Relaxed structures from a DFT study of an ordered alloy with Sn on 1 of 32 Si sites in Si (Fd-3m); neutral Si31Sn cell of symmetry I-43m, in shear on (111) along [11-2]

They can include metastable forms, forms that only their symmetry keeps from distorting, and reference structures, such as a clean host or a free molecule. Many lattices were held, and may come from another functional.

The crystal with its guest (Si31Sn), relaxed in r2SCAN with the lattice free:
{"group": "I-43m", "cell": {"a": 10.947}, "sites": [["Si", "6b", 0, 0, 0.5], ["Si", "8c", 0.1339, 0.1339, 0.8661], ["Si", "24g", 0.0004, 0.2525, 0.7475], ["Si", "24g", 0.1236, 0.1236, 0.375], ["Sn", "2a", 0, 0, 0]]}

The crystal with its guest (Si31Sn), relaxed in r2SCAN with its shear strain held at 1.4% and its other strains free:
{"group": "Cm", "cell": {"a": 10.864, "b": 15.501, "c": 9.483, "beta": 124.78}, "sites": [["Si", "2a", 0.0002, 0.5, 0.0001], ["Si", "2a", 0.0012, 0.5, 0.7528], ["Si", "2a", 0.248, 0.5, 0.495], ["Si", "2a", 0.2484, 0.5, 0.247], ["Si", "2a", 0.2531, 0, 0.5052], ["Si", "2a", 0.2677, 0, 0.2679], ["Si", "2a", 0.4997, 0.5, 0.732], ["Si", "4b", 0.1218, 0.3736, 0.7481], ["Si", "4b", 0.1255, 0.1257, 0.4986], ["Si", "4b", 0.1262, 0.126, 0.7473], ["Si", "4b", 0.1269, 0.3743, 0.5012], ["Si", "4b", 0.2491, 0.2493, 0.2513], ["Si", "4b", 0.2503, 0.25, 0.5001], ["Si", "4b", 0.3659, 0.3661, 0.9998], ["Si", "4b", 0.3738, 0.3736, 0.2521], ["Si", "4b", 0.3748, 0.1236, 0.9999], ["Si", "4b", 0.3791, 0.1261, 0.2529], ["Si", "4b", 0.4977, 0.2507, 0.7485], ["Si", "4b", 0.4998, 0.2475, 0.0001], ["Sn", "2a", 0.0004, 0, 0.0002]]}

The crystal with its guest (Si31Sn), relaxed in r2SCAN with its shear strain held at 3.5% and its other strains free:
{"group": "Cm", "cell": {"a": 10.74, "b": 15.532, "c": 9.489, "beta": 124.06}, "sites": [["Si", "2a", 0.0006, 0.5, 0.0004], ["Si", "2a", 0.001, 0.5, 0.7527], ["Si", "2a", 0.2481, 0.5, 0.2467], ["Si", "2a", 0.2481, 0.5, 0.4949], ["Si", "2a", 0.2535, 0, 0.5058], ["Si", "2a", 0.2674, 0, 0.2679], ["Si", "2a", 0.4992, 0.5, 0.7317], ["Si", "4b", 0.0001, 0.2526, 0.0003], ["Si", "4b", 0.1222, 0.3736, 0.7483], ["Si", "4b", 0.1252, 0.1257, 0.4984], ["Si", "4b", 0.1264, 0.126, 0.7475], ["Si", "4b", 0.1265, 0.3742, 0.5009], ["Si", "4b", 0.2487, 0.2494, 0.2511], ["Si", "4b", 0.2507, 0.25, 0.5003], ["Si", "4b", 0.3655, 0.3661, 0.9996], ["Si", "4b", 0.3741, 0.3736, 0.2521], ["Si", "4b", 0.3743, 0.1235, 0.9997], ["Si", "4b", 0.3794, 0.1261, 0.2531], ["Si", "4b", 0.4974, 0.2506, 0.7483], ["Sn", "2a", 0.0011, 0, 0.0006]]}

The crystal with its guest (Si31Sn), relaxed in r2SCAN with its shear strain held at 7% and its other strains free:
{"group": "Cm", "cell": {"a": 10.528, "b": 15.591, "c": 9.511, "beta": 122.92}, "sites": [["Si", "2a", 0.0008, 0.5, 0.7527], ["Si", "2a", 0.0011, 0.5, 0.0006], ["Si", "2a", 0.2477, 0.5, 0.2464], ["Si", "2a", 0.2483, 0.5, 0.4946], ["Si", "2a", 0.2541, 0, 0.5065], ["Si", "2a", 0.267, 0, 0.268], ["Si", "2a", 0.4984, 0.5, 0.7313], ["Si", "4b", 0.0006, 0.2527, 0.0004], ["Si", "4b", 0.1228, 0.3736, 0.7486], ["Si", "4b", 0.1247, 0.1258, 0.4984], ["Si", "4b", 0.1259, 0.3742, 0.5006], ["Si", "4b", 0.1267, 0.1259, 0.7476], ["Si", "4b", 0.2483, 0.2494, 0.2509], ["Si", "4b", 0.2513, 0.25, 0.5006], ["Si", "4b", 0.365, 0.3661, 0.9994], ["Si", "4b", 0.3737, 0.1235, 0.9995], ["Si", "4b", 0.3746, 0.3737, 0.252], ["Si", "4b", 0.3797, 0.1261, 0.2532], ["Si", "4b", 0.4969, 0.2506, 0.7482], ["Sn", "2a", 0.0022, 0, 0.0011]]}

The crystal with its guest (Si31Sn), relaxed in r2SCAN with its shear strain held at 10.5% and its other strains free:
{"group": "Cm", "cell": {"a": 10.314, "b": 15.647, "c": 9.544, "beta": 121.86}, "sites": [["Si", "2a", 0.0004, 0.5, 0.7528], ["Si", "2a", 0.0016, 0.5, 0.0007], ["Si", "2a", 0.2473, 0.5, 0.2463], ["Si", "2a", 0.2483, 0.5, 0.4943], ["Si", "2a", 0.2546, 0, 0.507], ["Si", "2a", 0.2664, 0, 0.268], ["Si", "2a", 0.4975, 0.5, 0.7308], ["Si", "4b", 0.0012, 0.2529, 0.0005], ["Si", "4b", 0.1235, 0.3737, 0.7489], ["Si", "4b", 0.1242, 0.1258, 0.4983], ["Si", "4b", 0.1253, 0.3741, 0.5004], ["Si", "4b", 0.1271, 0.1259, 0.7478], ["Si", "4b", 0.2478, 0.2495, 0.2508], ["Si", "4b", 0.252, 0.25, 0.5007], ["Si", "4b", 0.3645, 0.3659, 0.9992], ["Si", "4b", 0.373, 0.1234, 0.9994], ["Si", "4b", 0.3751, 0.3737, 0.2519], ["Si", "4b", 0.3801, 0.1261, 0.2532], ["Si", "4b", 0.4965, 0.2505, 0.7483], ["Sn", "2a", 0.0031, 0, 0.0014]]}

The crystal with its guest (Si31Sn), relaxed in r2SCAN with its shear strain held at 14% and its other strains free:
{"group": "Cm", "cell": {"a": 10.095, "b": 15.701, "c": 9.588, "beta": 120.88}, "sites": [["Si", "2a", 0.0002, 0.5, 0.7531], ["Si", "2a", 0.0021, 0.5, 0.0007], ["Si", "2a", 0.2467, 0.5, 0.2459], ["Si", "2a", 0.2485, 0.5, 0.4938], ["Si", "2a", 0.2554, 0, 0.5077], ["Si", "2a", 0.2662, 0, 0.2686], ["Si", "2a", 0.4967, 0.5, 0.7304], ["Si", "4b", 0.0018, 0.2531, 0.0006], ["Si", "4b", 0.1236, 0.1258, 0.4984], ["Si", "4b", 0.1243, 0.3737, 0.749], ["Si", "4b", 0.1246, 0.3741, 0.5003], ["Si", "4b", 0.1276, 0.1259, 0.7479], ["Si", "4b", 0.2471, 0.2496, 0.2507], ["Si", "4b", 0.2527, 0.25, 0.5007], ["Si", "4b", 0.3639, 0.3659, 0.9991], ["Si", "4b", 0.3722, 0.1233, 0.9993], ["Si", "4b", 0.3757, 0.3738, 0.2518], ["Si", "4b", 0.3806, 0.1261, 0.2532], ["Si", "4b", 0.4959, 0.2505, 0.7483], ["Sn", "2a", 0.0042, 0, 0.0013]]}

The crystal with its guest (Si31Sn), relaxed in r2SCAN with its shear strain held at 17.5% and its other strains free:
{"group": "Cm", "cell": {"a": 9.871, "b": 15.761, "c": 9.636, "beta": 119.96}, "sites": [["Si", "2a", 0, 0.5, 0.7534], ["Si", "2a", 0.0026, 0.5, 0.0007], ["Si", "2a", 0.2462, 0.5, 0.2456], ["Si", "2a", 0.2486, 0.5, 0.4931], ["Si", "2a", 0.2561, 0, 0.5084], ["Si", "2a", 0.2659, 0, 0.2693], ["Si", "2a", 0.4957, 0.5, 0.7297], ["Si", "4b", 0.0025, 0.2533, 0.0005], ["Si", "4b", 0.123, 0.1258, 0.4985], ["Si", "4b", 0.1239, 0.3741, 0.5002], ["Si", "4b", 0.1251, 0.3738, 0.749], ["Si", "4b", 0.1282, 0.126, 0.7481], ["Si", "4b", 0.2464, 0.2496, 0.2506], ["Si", "4b", 0.2535, 0.25, 0.5007], ["Si", "4b", 0.3632, 0.3657, 0.9991], ["Si", "4b", 0.3713, 0.1232, 0.9994], ["Si", "4b", 0.3765, 0.3739, 0.2518], ["Si", "4b", 0.3809, 0.1262, 0.253], ["Si", "4b", 0.4953, 0.2504, 0.7483], ["Sn", "2a", 0.0053, 0, 0.0013]]}

The crystal with its guest (Si31Sn), relaxed in r2SCAN with its shear strain held at 21% and its other strains free:
{"group": "Cm", "cell": {"a": 9.646, "b": 15.81, "c": 9.693, "beta": 119.11}, "sites": [["Si", "2a", 0.0001, 0.5, 0.2461], ["Si", "2a", 0.0055, 0, 0.2711], ["Si", "2a", 0.2345, 0.5, 0.7298], ["Si", "2a", 0.2431, 0.5, 0.4909], ["Si", "2a", 0.2515, 0, 0.5079], ["Si", "2a", 0.2544, 0, 0.7548], ["Si", "2a", 0.4969, 0, 0.9994], ["Si", "4b", 0.0055, 0.2497, 0.2514], ["Si", "4b", 0.1187, 0.3738, 0.7474], ["Si", "4b", 0.1225, 0.126, 0.7482], ["Si", "4b", 0.1297, 0.377, 0.0004], ["Si", "4b", 0.1375, 0.1347, 0.0008], ["Si", "4b", 0.2456, 0.25, 0.4994], ["Si", "4b", 0.2544, 0.2503, 0.7495], ["Si", "4b", 0.3711, 0.3739, 0.2516], ["Si", "4b", 0.374, 0.1261, 0.2511], ["Si", "4b", 0.377, 0.126, 0.4998], ["Si", "4b", 0.3777, 0.3741, 0.5013], ["Si", "4b", 0.4966, 0.2464, 0.9995], ["Sn", "2a", 0.4936, 0.5, 0.9988]]}

The crystal with its guest (Si31Sn), relaxed in r2SCAN with its shear strain held at 24.5% and its other strains free:
{"group": "Cm", "cell": {"a": 9.425, "b": 15.845, "c": 9.756, "beta": 118.31}, "sites": [["Si", "2a", 0.0002, 0.5, 0.2456], ["Si", "2a", 0.007, 0, 0.272], ["Si", "2a", 0.2351, 0.5, 0.7287], ["Si", "2a", 0.242, 0.5, 0.49], ["Si", "2a", 0.2516, 0, 0.5091], ["Si", "2a", 0.255, 0, 0.7551], ["Si", "2a", 0.4961, 0, 0.9996], ["Si", "4b", 0.0065, 0.2499, 0.2513], ["Si", "4b", 0.1184, 0.3737, 0.7478], ["Si", "4b", 0.1212, 0.1259, 0.7482], ["Si", "4b", 0.1311, 0.3772, 0.0004], ["Si", "4b", 0.1382, 0.1351, 0.0007], ["Si", "4b", 0.2444, 0.25, 0.4995], ["Si", "4b", 0.2555, 0.2501, 0.7495], ["Si", "4b", 0.3705, 0.3738, 0.2513], ["Si", "4b", 0.3727, 0.126, 0.2513], ["Si", "4b", 0.3781, 0.1261, 0.5], ["Si", "4b", 0.3785, 0.374, 0.5008], ["Si", "4b", 0.4954, 0.2458, 0.9996], ["Sn", "2a", 0.4923, 0.5, 0.999]]}

The crystal with its guest (Si31Sn), relaxed in r2SCAN with its shear strain held at 28% and its other strains free:
{"group": "Cm", "cell": {"a": 9.199, "b": 15.904, "c": 9.819, "beta": 117.56}, "sites": [["Si", "2a", 0.0002, 0.5, 0.2451], ["Si", "2a", 0.0086, 0, 0.273], ["Si", "2a", 0.2357, 0.5, 0.7275], ["Si", "2a", 0.2411, 0.5, 0.4892], ["Si", "2a", 0.2516, 0, 0.5103], ["Si", "2a", 0.2553, 0, 0.7554], ["Si", "2a", 0.4952, 0, 0.9997], ["Si", "4b", 0.0074, 0.25, 0.251], ["Si", "4b", 0.1182, 0.3737, 0.7482], ["Si", "4b", 0.1198, 0.1259, 0.7481], ["Si", "4b", 0.1324, 0.3775, 0.0002], ["Si", "4b", 0.1389, 0.1356, 0.0005], ["Si", "4b", 0.2433, 0.25, 0.4997], ["Si", "4b", 0.2565, 0.25, 0.7495], ["Si", "4b", 0.3699, 0.3738, 0.2511], ["Si", "4b", 0.3715, 0.1259, 0.2515], ["Si", "4b", 0.3791, 0.1261, 0.5002], ["Si", "4b", 0.3792, 0.374, 0.5004], ["Si", "4b", 0.4944, 0.2453, 0.9997], ["Sn", "2a", 0.4912, 0.5, 0.9994]]}

The crystal with its guest (Si31Sn), relaxed in r2SCAN with its shear strain held at 35% and its other strains free:
{"group": "Cm", "cell": {"a": 8.741, "b": 16.016, "c": 9.929, "beta": 115.95}, "sites": [["Si", "2a", 0.0139, 0, 0.2765], ["Si", "2a", 0.2377, 0.5, 0.7239], ["Si", "2a", 0.2379, 0.5, 0.4857], ["Si", "2a", 0.252, 0, 0.514], ["Si", "2a", 0.2556, 0, 0.7568], ["Si", "2a", 0.4925, 0, 0.9998], ["Si", "2a", 0.499, 0, 0.2434], ["Si", "4b", 0.0093, 0.2507, 0.2506], ["Si", "4b", 0.1152, 0.1258, 0.7472], ["Si", "4b", 0.1187, 0.3738, 0.7495], ["Si", "4b", 0.1366, 0.3787, 0.0001], ["Si", "4b", 0.1404, 0.1373, 0.0003], ["Si", "4b", 0.2406, 0.25, 0.4998], ["Si", "4b", 0.2588, 0.2493, 0.7496], ["Si", "4b", 0.3679, 0.1258, 0.2526], ["Si", "4b", 0.3692, 0.3738, 0.2502], ["Si", "4b", 0.3806, 0.3739, 0.4988], ["Si", "4b", 0.382, 0.1261, 0.5015], ["Si", "4b", 0.4919, 0.2433, 0.9999], ["Sn", "2a", 0.4885, 0.5, 0.9997]]}

The crystal with its guest (Si31Sn), relaxed in r2SCAN with its shear strain held at 31.5% and its other strains free:
{"group": "Cm", "cell": {"a": 8.967, "b": 15.976, "c": 9.882, "beta": 116.87}, "sites": [["Si", "2a", 0.0003, 0.5, 0.7557], ["Si", "2a", 0.0057, 0.5, 0], ["Si", "2a", 0.2444, 0.5, 0.244], ["Si", "2a", 0.2481, 0.5, 0.4879], ["Si", "2a", 0.26, 0, 0.5121], ["Si", "2a", 0.2638, 0, 0.2743], ["Si", "2a", 0.4893, 0.5, 0.7256], ["Si", "4b", 0.0065, 0.2555, 0.0001], ["Si", "4b", 0.1199, 0.3739, 0.4996], ["Si", "4b", 0.1201, 0.1261, 0.5003], ["Si", "4b", 0.1301, 0.3742, 0.7481], ["Si", "4b", 0.1303, 0.1262, 0.749], ["Si", "4b", 0.2426, 0.2503, 0.2506], ["Si", "4b", 0.2578, 0.25, 0.5002], ["Si", "4b", 0.3607, 0.3639, 0.9998], ["Si", "4b", 0.3658, 0.1221, 0.9999], ["Si", "4b", 0.3815, 0.1262, 0.2511], ["Si", "4b", 0.382, 0.3742, 0.252], ["Si", "4b", 0.492, 0.2497, 0.7494], ["Sn", "2a", 0.01, 0, 0.0002]]}

The crystal with its guest (Si31Sn), relaxed in r2SCAN with its shear strain held at 38.5% and its other strains free:
{"group": "Cm", "cell": {"a": 8.522, "b": 16.054, "c": 9.968, "beta": 114.87}, "sites": [["Si", "2a", 0.0189, 0, 0.2786], ["Si", "2a", 0.2357, 0.5, 0.4829], ["Si", "2a", 0.2399, 0.5, 0.7217], ["Si", "2a", 0.2525, 0, 0.5165], ["Si", "2a", 0.2549, 0, 0.7581], ["Si", "2a", 0.4901, 0, 0.9998], ["Si", "2a", 0.497, 0, 0.2426], ["Si", "4b", 0.0109, 0.2511, 0.2509], ["Si", "4b", 0.1111, 0.1258, 0.7462], ["Si", "4b", 0.1196, 0.3739, 0.7502], ["Si", "4b", 0.1394, 0.3797, 0.0002], ["Si", "4b", 0.1423, 0.1392, 0.0007], ["Si", "4b", 0.2385, 0.25, 0.4996], ["Si", "4b", 0.2604, 0.2489, 0.7499], ["Si", "4b", 0.3647, 0.1259, 0.2536], ["Si", "4b", 0.3695, 0.3741, 0.2489], ["Si", "4b", 0.3816, 0.3739, 0.4975], ["Si", "4b", 0.3842, 0.1263, 0.5032], ["Si", "4b", 0.4894, 0.2414, 0.9998], ["Sn", "2a", 0.488, 0.5, 0.9987]]}

The crystal with its guest (Si31Sn), relaxed in r2SCAN with its shear strain held at 42% and its other strains free:
{"group": "Cm", "cell": {"a": 8.31, "b": 16.053, "c": 10.012, "beta": 113.78}, "sites": [["Si", "2a", 0.0259, 0, 0.2814], ["Si", "2a", 0.2323, 0.5, 0.4796], ["Si", "2a", 0.2437, 0.5, 0.7197], ["Si", "2a", 0.2531, 0, 0.5196], ["Si", "2a", 0.2537, 0, 0.7598], ["Si", "2a", 0.4872, 0, 0.9997], ["Si", "2a", 0.4938, 0, 0.2412], ["Si", "4b", 0.0127, 0.2516, 0.2514], ["Si", "4b", 0.1053, 0.1256, 0.7444], ["Si", "4b", 0.1212, 0.374, 0.7516], ["Si", "4b", 0.143, 0.381, 0.0006], ["Si", "4b", 0.1452, 0.1426, 0.0007], ["Si", "4b", 0.236, 0.2501, 0.4992], ["Si", "4b", 0.2617, 0.2481, 0.7494], ["Si", "4b", 0.3603, 0.126, 0.2549], ["Si", "4b", 0.3703, 0.3745, 0.2475], ["Si", "4b", 0.3823, 0.3741, 0.4957], ["Si", "4b", 0.3874, 0.1264, 0.5055], ["Si", "4b", 0.4847, 0.2387, 0.9995], ["Sn", "2a", 0.4899, 0.5, 0.9983]]}

The crystal with its guest (Si31Sn), relaxed in PBEsol with the lattice free:
{"group": "I-43m", "cell": {"a": 10.937}, "sites": [["Si", "6b", 0, 0, 0.5], ["Si", "8c", 0.134, 0.134, 0.866], ["Si", "24g", 0.0002, 0.2525, 0.7475], ["Si", "24g", 0.1236, 0.1236, 0.375], ["Sn", "2a", 0, 0, 0]]}

The crystal with its guest (Si31Sn), relaxed in PBEsol with its shear strain held at 1.4% and its other strains free:
{"group": "Cm", "cell": {"a": 10.855, "b": 15.486, "c": 9.473, "beta": 124.77}, "sites": [["Si", "2a", 0.0003, 0.5, 0.0002], ["Si", "2a", 0.0012, 0.5, 0.7528], ["Si", "2a", 0.2478, 0.5, 0.4949], ["Si", "2a", 0.2484, 0.5, 0.247], ["Si", "2a", 0.253, 0, 0.5054], ["Si", "2a", 0.2678, 0, 0.268], ["Si", "2a", 0.4996, 0.5, 0.7318], ["Si", "4b", 0.1217, 0.3736, 0.7479], ["Si", "4b", 0.1255, 0.1257, 0.4985], ["Si", "4b", 0.1263, 0.1261, 0.7474], ["Si", "4b", 0.1268, 0.3743, 0.5012], ["Si", "4b", 0.249, 0.2493, 0.2512], ["Si", "4b", 0.2503, 0.25, 0.5002], ["Si", "4b", 0.3658, 0.3661, 0.9998], ["Si", "4b", 0.3739, 0.3736, 0.2523], ["Si", "4b", 0.3747, 0.1236, 0.9998], ["Si", "4b", 0.3791, 0.1262, 0.2529], ["Si", "4b", 0.4977, 0.2507, 0.7485], ["Si", "4b", 0.5, 0.2475, 0.0001], ["Sn", "2a", 0.0005, 0, 0.0003]]}

The crystal with its guest (Si31Sn), relaxed in PBEsol with its shear strain held at 3.5% and its other strains free:
{"group": "Cm", "cell": {"a": 10.728, "b": 15.522, "c": 9.479, "beta": 124.06}, "sites": [["Si", "2a", 0.0006, 0.5, 0.0004], ["Si", "2a", 0.001, 0.5, 0.7527], ["Si", "2a", 0.2479, 0.5, 0.4948], ["Si", "2a", 0.2481, 0.5, 0.2467], ["Si", "2a", 0.2534, 0, 0.5059], ["Si", "2a", 0.2675, 0, 0.268], ["Si", "2a", 0.4991, 0.5, 0.7315], ["Si", "4b", 0.0003, 0.2526, 0.0003], ["Si", "4b", 0.1221, 0.3737, 0.7482], ["Si", "4b", 0.1251, 0.1257, 0.4984], ["Si", "4b", 0.1264, 0.3742, 0.5009], ["Si", "4b", 0.1265, 0.1261, 0.7476], ["Si", "4b", 0.2487, 0.2494, 0.251], ["Si", "4b", 0.2507, 0.25, 0.5004], ["Si", "4b", 0.3655, 0.3661, 0.9996], ["Si", "4b", 0.3742, 0.3737, 0.2523], ["Si", "4b", 0.3743, 0.1235, 0.9996], ["Si", "4b", 0.3794, 0.1262, 0.253], ["Si", "4b", 0.4974, 0.2507, 0.7484], ["Sn", "2a", 0.0012, 0, 0.0007]]}

The crystal with its guest (Si31Sn), relaxed in PBEsol with its shear strain held at 7% and its other strains free:
{"group": "Cm", "cell": {"a": 10.514, "b": 15.578, "c": 9.5, "beta": 122.93}, "sites": [["Si", "2a", 0.0008, 0.5, 0.7528], ["Si", "2a", 0.0012, 0.5, 0.0007], ["Si", "2a", 0.2477, 0.5, 0.2463], ["Si", "2a", 0.248, 0.5, 0.4945], ["Si", "2a", 0.2541, 0, 0.5068], ["Si", "2a", 0.2671, 0, 0.2681], ["Si", "2a", 0.4983, 0.5, 0.7311], ["Si", "4b", 0.0009, 0.2528, 0.0005], ["Si", "4b", 0.1228, 0.3737, 0.7485], ["Si", "4b", 0.1246, 0.1258, 0.4982], ["Si", "4b", 0.1258, 0.3742, 0.5006], ["Si", "4b", 0.1269, 0.126, 0.7478], ["Si", "4b", 0.2481, 0.2494, 0.2508], ["Si", "4b", 0.2514, 0.25, 0.5007], ["Si", "4b", 0.3649, 0.366, 0.9993], ["Si", "4b", 0.3735, 0.1234, 0.9994], ["Si", "4b", 0.3747, 0.3737, 0.2522], ["Si", "4b", 0.3798, 0.1262, 0.2531], ["Si", "4b", 0.4969, 0.2506, 0.7483], ["Sn", "2a", 0.0023, 0, 0.0012]]}

The crystal with its guest (Si31Sn), relaxed in PBEsol with its shear strain held at 10.5% and its other strains free:
{"group": "Cm", "cell": {"a": 10.296, "b": 15.631, "c": 9.532, "beta": 121.88}, "sites": [["Si", "2a", 0.0005, 0.5, 0.753], ["Si", "2a", 0.0017, 0.5, 0.0008], ["Si", "2a", 0.2471, 0.5, 0.246], ["Si", "2a", 0.2481, 0.5, 0.494], ["Si", "2a", 0.2548, 0, 0.5075], ["Si", "2a", 0.2667, 0, 0.2685], ["Si", "2a", 0.4974, 0.5, 0.7305], ["Si", "4b", 0.0016, 0.253, 0.0006], ["Si", "4b", 0.1236, 0.3737, 0.7487], ["Si", "4b", 0.1239, 0.1258, 0.4982], ["Si", "4b", 0.1251, 0.3741, 0.5003], ["Si", "4b", 0.1275, 0.1261, 0.748], ["Si", "4b", 0.2475, 0.2495, 0.2506], ["Si", "4b", 0.2522, 0.25, 0.5008], ["Si", "4b", 0.3642, 0.3659, 0.9991], ["Si", "4b", 0.3726, 0.1233, 0.9993], ["Si", "4b", 0.3754, 0.3738, 0.2522], ["Si", "4b", 0.3803, 0.1262, 0.2531], ["Si", "4b", 0.4963, 0.2505, 0.7483], ["Sn", "2a", 0.0034, 0, 0.0014]]}

The crystal with its guest (Si31Sn), relaxed in PBEsol with its shear strain held at 14% and its other strains free:
{"group": "Cm", "cell": {"a": 10.071, "b": 15.689, "c": 9.573, "beta": 120.91}, "sites": [["Si", "2a", 0.0003, 0.5, 0.7533], ["Si", "2a", 0.0022, 0.5, 0.0007], ["Si", "2a", 0.2465, 0.5, 0.2456], ["Si", "2a", 0.2481, 0.5, 0.4933], ["Si", "2a", 0.2555, 0, 0.5082], ["Si", "2a", 0.2664, 0, 0.269], ["Si", "2a", 0.4965, 0.5, 0.7298], ["Si", "4b", 0.0023, 0.2533, 0.0006], ["Si", "4b", 0.1233, 0.1258, 0.4983], ["Si", "4b", 0.1243, 0.3741, 0.5003], ["Si", "4b", 0.1244, 0.3738, 0.7488], ["Si", "4b", 0.128, 0.1261, 0.7482], ["Si", "4b", 0.2468, 0.2496, 0.2505], ["Si", "4b", 0.253, 0.25, 0.5008], ["Si", "4b", 0.3636, 0.3657, 0.9991], ["Si", "4b", 0.3717, 0.1232, 0.9993], ["Si", "4b", 0.3761, 0.3739, 0.2521], ["Si", "4b", 0.3807, 0.1263, 0.253], ["Si", "4b", 0.4957, 0.2505, 0.7484], ["Sn", "2a", 0.0045, 0, 0.0013]]}

The crystal with its guest (Si31Sn), relaxed in PBEsol with its shear strain held at 17.5% and its other strains free:
{"group": "Cm", "cell": {"a": 9.844, "b": 15.739, "c": 9.62, "beta": 120.0}, "sites": [["Si", "2a", 0.0001, 0.5, 0.7537], ["Si", "2a", 0.0028, 0.5, 0.0006], ["Si", "2a", 0.2459, 0.5, 0.2452], ["Si", "2a", 0.2481, 0.5, 0.4924], ["Si", "2a", 0.2563, 0, 0.5091], ["Si", "2a", 0.2661, 0, 0.2699], ["Si", "2a", 0.4954, 0.5, 0.729], ["Si", "4b", 0.0032, 0.2536, 0.0006], ["Si", "4b", 0.1226, 0.1259, 0.4985], ["Si", "4b", 0.1235, 0.374, 0.5002], ["Si", "4b", 0.1253, 0.3739, 0.7488], ["Si", "4b", 0.1288, 0.1262, 0.7486], ["Si", "4b", 0.2459, 0.2496, 0.2503], ["Si", "4b", 0.254, 0.25, 0.5007], ["Si", "4b", 0.3628, 0.3653, 0.9991], ["Si", "4b", 0.3707, 0.1231, 0.9994], ["Si", "4b", 0.377, 0.374, 0.2521], ["Si", "4b", 0.3812, 0.1264, 0.2526], ["Si", "4b", 0.4949, 0.2504, 0.7485], ["Sn", "2a", 0.0056, 0, 0.0011]]}

The crystal with its guest (Si31Sn), relaxed in PBEsol with its shear strain held at 21% and its other strains free:
{"group": "Cm", "cell": {"a": 9.621, "b": 15.769, "c": 9.677, "beta": 119.16}, "sites": [["Si", "2a", 0.0001, 0.5, 0.2457], ["Si", "2a", 0.006, 0, 0.2718], ["Si", "2a", 0.2344, 0.5, 0.7291], ["Si", "2a", 0.2427, 0.5, 0.49], ["Si", "2a", 0.252, 0, 0.5088], ["Si", "2a", 0.2548, 0, 0.7552], ["Si", "2a", 0.4964, 0, 0.9994], ["Si", "4b", 0.0061, 0.2498, 0.2512], ["Si", "4b", 0.1184, 0.3735, 0.7478], ["Si", "4b", 0.1217, 0.1259, 0.748], ["Si", "4b", 0.1307, 0.3772, 0.0005], ["Si", "4b", 0.1381, 0.1351, 0.0008], ["Si", "4b", 0.2447, 0.25, 0.4994], ["Si", "4b", 0.2553, 0.2502, 0.7496], ["Si", "4b", 0.3704, 0.3737, 0.2512], ["Si", "4b", 0.3735, 0.126, 0.2514], ["Si", "4b", 0.3777, 0.1261, 0.5], ["Si", "4b", 0.3783, 0.374, 0.5012], ["Si", "4b", 0.4956, 0.2459, 0.9995], ["Sn", "2a", 0.493, 0.5, 0.9989]]}

The crystal with its guest (Si31Sn), relaxed in PBEsol with its shear strain held at 24.5% and its other strains free:
{"group": "Cm", "cell": {"a": 9.392, "b": 15.822, "c": 9.732, "beta": 118.34}, "sites": [["Si", "2a", 0.0001, 0.5, 0.2451], ["Si", "2a", 0.0077, 0, 0.2727], ["Si", "2a", 0.2349, 0.5, 0.7279], ["Si", "2a", 0.2416, 0.5, 0.4891], ["Si", "2a", 0.2521, 0, 0.51], ["Si", "2a", 0.2553, 0, 0.7555], ["Si", "2a", 0.4956, 0, 0.9996], ["Si", "4b", 0.007, 0.2499, 0.251], ["Si", "4b", 0.1181, 0.3735, 0.7483], ["Si", "4b", 0.1203, 0.1259, 0.7479], ["Si", "4b", 0.132, 0.3774, 0.0004], ["Si", "4b", 0.1389, 0.1355, 0.0006], ["Si", "4b", 0.2435, 0.25, 0.4995], ["Si", "4b", 0.2563, 0.25, 0.7496], ["Si", "4b", 0.3698, 0.3736, 0.251], ["Si", "4b", 0.3722, 0.126, 0.2516], ["Si", "4b", 0.3788, 0.1262, 0.5003], ["Si", "4b", 0.379, 0.3739, 0.5007], ["Si", "4b", 0.4945, 0.2454, 0.9996], ["Sn", "2a", 0.4919, 0.5, 0.9992]]}

The crystal with its guest (Si31Sn), relaxed in PBEsol with its shear strain held at 31.5% and its other strains free:
{"group": "Cm", "cell": {"a": 8.926, "b": 15.927, "c": 9.847, "beta": 116.86}, "sites": [["Si", "2a", 0.0014, 0.5, 0.7568], ["Si", "2a", 0.0068, 0.5, 0.0001], ["Si", "2a", 0.2445, 0.5, 0.243], ["Si", "2a", 0.2466, 0.5, 0.4856], ["Si", "2a", 0.2612, 0, 0.5145], ["Si", "2a", 0.2634, 0, 0.2761], ["Si", "2a", 0.4871, 0.5, 0.7239], ["Si", "4b", 0.0081, 0.2567, 0.0001], ["Si", "4b", 0.1182, 0.3737, 0.4987], ["Si", "4b", 0.1195, 0.1263, 0.5012], ["Si", "4b", 0.1309, 0.1264, 0.7498], ["Si", "4b", 0.1317, 0.3742, 0.7475], ["Si", "4b", 0.2413, 0.2506, 0.2502], ["Si", "4b", 0.2594, 0.25, 0.5001], ["Si", "4b", 0.3598, 0.3628, 0.9999], ["Si", "4b", 0.3638, 0.1214, 0.9999], ["Si", "4b", 0.3812, 0.1264, 0.2504], ["Si", "4b", 0.3842, 0.3742, 0.2526], ["Si", "4b", 0.4909, 0.2494, 0.7496], ["Sn", "2a", 0.0109, 0, 0.0002]]}

The crystal with its guest (Si31Sn), relaxed in PBEsol with its shear strain held at 29.75% and its other strains free:
{"group": "Cm", "cell": {"a": 9.035, "b": 15.928, "c": 9.812, "beta": 117.22}, "sites": [["Si", "2a", 0.0009, 0.5, 0.7562], ["Si", "2a", 0.0058, 0.5, 0.0001], ["Si", "2a", 0.2445, 0.5, 0.2436], ["Si", "2a", 0.247, 0.5, 0.4872], ["Si", "2a", 0.2602, 0, 0.5132], ["Si", "2a", 0.2642, 0, 0.2747], ["Si", "2a", 0.4891, 0.5, 0.7251], ["Si", "4b", 0.007, 0.2559, 0.0001], ["Si", "4b", 0.1194, 0.3737, 0.4992], ["Si", "4b", 0.1201, 0.1262, 0.5005], ["Si", "4b", 0.1303, 0.3742, 0.7479], ["Si", "4b", 0.1306, 0.1264, 0.7494], ["Si", "4b", 0.2422, 0.2504, 0.2503], ["Si", "4b", 0.2582, 0.25, 0.5002], ["Si", "4b", 0.3604, 0.3635, 0.9998], ["Si", "4b", 0.3653, 0.1219, 0.9998], ["Si", "4b", 0.3815, 0.1265, 0.2508], ["Si", "4b", 0.3824, 0.3742, 0.2523], ["Si", "4b", 0.4917, 0.2497, 0.7495], ["Sn", "2a", 0.0101, 0, 0.0003]]}
